Relaxed crystal structures

TlBr2F (C2/m), relaxed in r2SCAN+rVV10:
{"group": "C2/m", "cell": {"a": 6.929, "b": 10.802, "c": 6.584, "beta": 107.93}, "sites": [["Tl", "4g", 0, 0.1647, 0], ["Br", "8j", 0.2393, 0.1689, 0.741], ["F", "4i", 0.1589, 0, 0.1793]]}

TlSnF3 (R3m), relaxed in r2SCAN+rVV10:
{"group": "R3m", "cell": {"a": 6.926, "c": 7.145}, "sites": [["Tl", "3a", 0, 0, 0.92], ["Sn", "3a", 0, 0, 0.4212], ["F", "9b", 0.2028, 0.4056, 0.2885]]}

TlPbSF (R3m), relaxed in r2SCAN+rVV10:
{"group": "R3m", "cell": {"a": 4.112, "c": 19.259}, "sites": [["Tl", "3a", 0, 0, 0], ["S", "3a", 0, 0, 0.7633], ["Pb", "3a", 0, 0, 0.5143], ["F", "3a", 0, 0, 0.2354]]}

TlBiSF2 (P3m1), relaxed in r2SCAN+rVV10:
{"group": "P3m1", "cell": {"a": 4.081, "c": 7.476}, "sites": [["S", "1a", 0, 0, 0], ["Bi", "1b", "1/3", "2/3", 0.1966], ["F", "1c", "2/3", "1/3", 0.3012], ["F", "1b", "1/3", "2/3", 0.5133], ["Tl", "1c", "2/3", "1/3", 0.6729]]}

TlPb2S2F (P3m1), relaxed in rev-vdW-DF2:
{"group": "P3m1", "cell": {"a": 4.169, "c": 9.989}, "sites": [["Tl", "1a", 0, 0, 0], ["S", "1b", "1/3", "2/3", 0.1842], ["Pb", "1c", "2/3", "1/3", 0.3456], ["S", "1a", 0, 0, 0.5349], ["Pb", "1b", "1/3", "2/3", 0.6978], ["F", "1c", "2/3", "1/3", 0.8038]]}

TlPb2Se2F (P3m1), relaxed in r2SCAN+rVV10:
{"group": "P3m1", "cell": {"a": 4.268, "c": 9.885}, "sites": [["Tl", "1a", 0, 0, 0], ["Se", "1b", "1/3", "2/3", 0.1906], ["Pb", "1c", "2/3", "1/3", 0.3604], ["Se", "1a", 0, 0, 0.5574], ["Pb", "1b", "1/3", "2/3", 0.7276], ["F", "1c", "2/3", "1/3", 0.822]]}

TlPbSeF (R3m), relaxed in rev-vdW-DF2:
{"group": "R3m", "cell": {"a": 4.247, "c": 39.35}, "sites": [["Tl", "3a", 0, 0, 0], ["Se", "3a", 0, 0, 0.3847], ["Pb", "3a", 0, 0, 0.7599], ["Se", "3a", 0, 0, 0.1458], ["Pb", "3a", 0, 0, 0.5214], ["F", "3a", 0, 0, 0.8845], ["Tl", "3a", 0, 0, 0.2614], ["F", "3a", 0, 0, 0.6251]]}

TlPb2S2F (I4/mmm), relaxed in rev-vdW-DF2:
{"group": "I4/mmm", "cell": {"a": 4.171, "c": 17.506}, "sites": [["Tl", "2a", 0, 0, 0], ["Pb", "4e", 0, 0, 0.3378], ["S", "4e", 0, 0, 0.1779], ["F", "2b", 0, 0, 0.5]]}

TlPb3S3F (R3m), relaxed in r2SCAN+rVV10:
{"group": "R3m", "cell": {"a": 4.166, "c": 39.704}, "sites": [["Tl", "3a", 0, 0, 0], ["S", "3a", 0, 0, 0.3785], ["Pb", "3a", 0, 0, 0.7525], ["S", "3a", 0, 0, 0.1325], ["Pb", "3a", 0, 0, 0.5066], ["S", "3a", 0, 0, 0.8868], ["Pb", "3a", 0, 0, 0.2611], ["F", "3a", 0, 0, 0.6181]]}

TlBiSeF2 (P3m1), relaxed in r2SCAN+rVV10:
{"group": "P3m1", "cell": {"a": 4.13, "c": 7.684}, "sites": [["Se", "1a", 0, 0, 0], ["Bi", "1b", "1/3", "2/3", 0.2083], ["F", "1c", "2/3", "1/3", 0.311], ["F", "1b", "1/3", "2/3", 0.5209], ["Tl", "1c", "2/3", "1/3", 0.6656]]}

TlPb3S3F (P3m1), relaxed in r2SCAN+rVV10:
{"group": "P3m1", "cell": {"a": 4.118, "c": 13.641}, "sites": [["Tl", "1c", "2/3", "1/3", 0], ["S", "1b", "1/3", "2/3", 0.1402], ["Pb", "1c", "2/3", "1/3", 0.2627], ["S", "1a", 0, 0, 0.4026], ["Pb", "1b", "1/3", "2/3", 0.522], ["S", "1c", "2/3", "1/3", 0.6614], ["Pb", "1a", 0, 0, 0.7813], ["F", "1b", "1/3", "2/3", 0.8551]]}

TlPb3Se3F (P3m1), relaxed in rev-vdW-DF2:
{"group": "P3m1", "cell": {"a": 4.262, "c": 14.044}, "sites": [["Tl", "1c", "2/3", "1/3", 0], ["Se", "1b", "1/3", "2/3", 0.141], ["Pb", "1c", "2/3", "1/3", 0.2656], ["Se", "1a", 0, 0, 0.4063], ["Pb", "1b", "1/3", "2/3", 0.5281], ["Se", "1c", "2/3", "1/3", 0.6683], ["Pb", "1a", 0, 0, 0.7908], ["F", "1b", "1/3", "2/3", 0.8604]]}

TlPb3Se3F (P3m1), relaxed in r2SCAN+rVV10:
{"group": "P3m1", "cell": {"a": 4.241, "c": 13.838}, "sites": [["Tl", "1c", "2/3", "1/3", 0], ["Se", "1b", "1/3", "2/3", 0.1418], ["Pb", "1c", "2/3", "1/3", 0.2676], ["Se", "1a", 0, 0, 0.4097], ["Pb", "1b", "1/3", "2/3", 0.5326], ["Se", "1c", "2/3", "1/3", 0.6742], ["Pb", "1a", 0, 0, 0.7973], ["F", "1b", "1/3", "2/3", 0.8632]]}
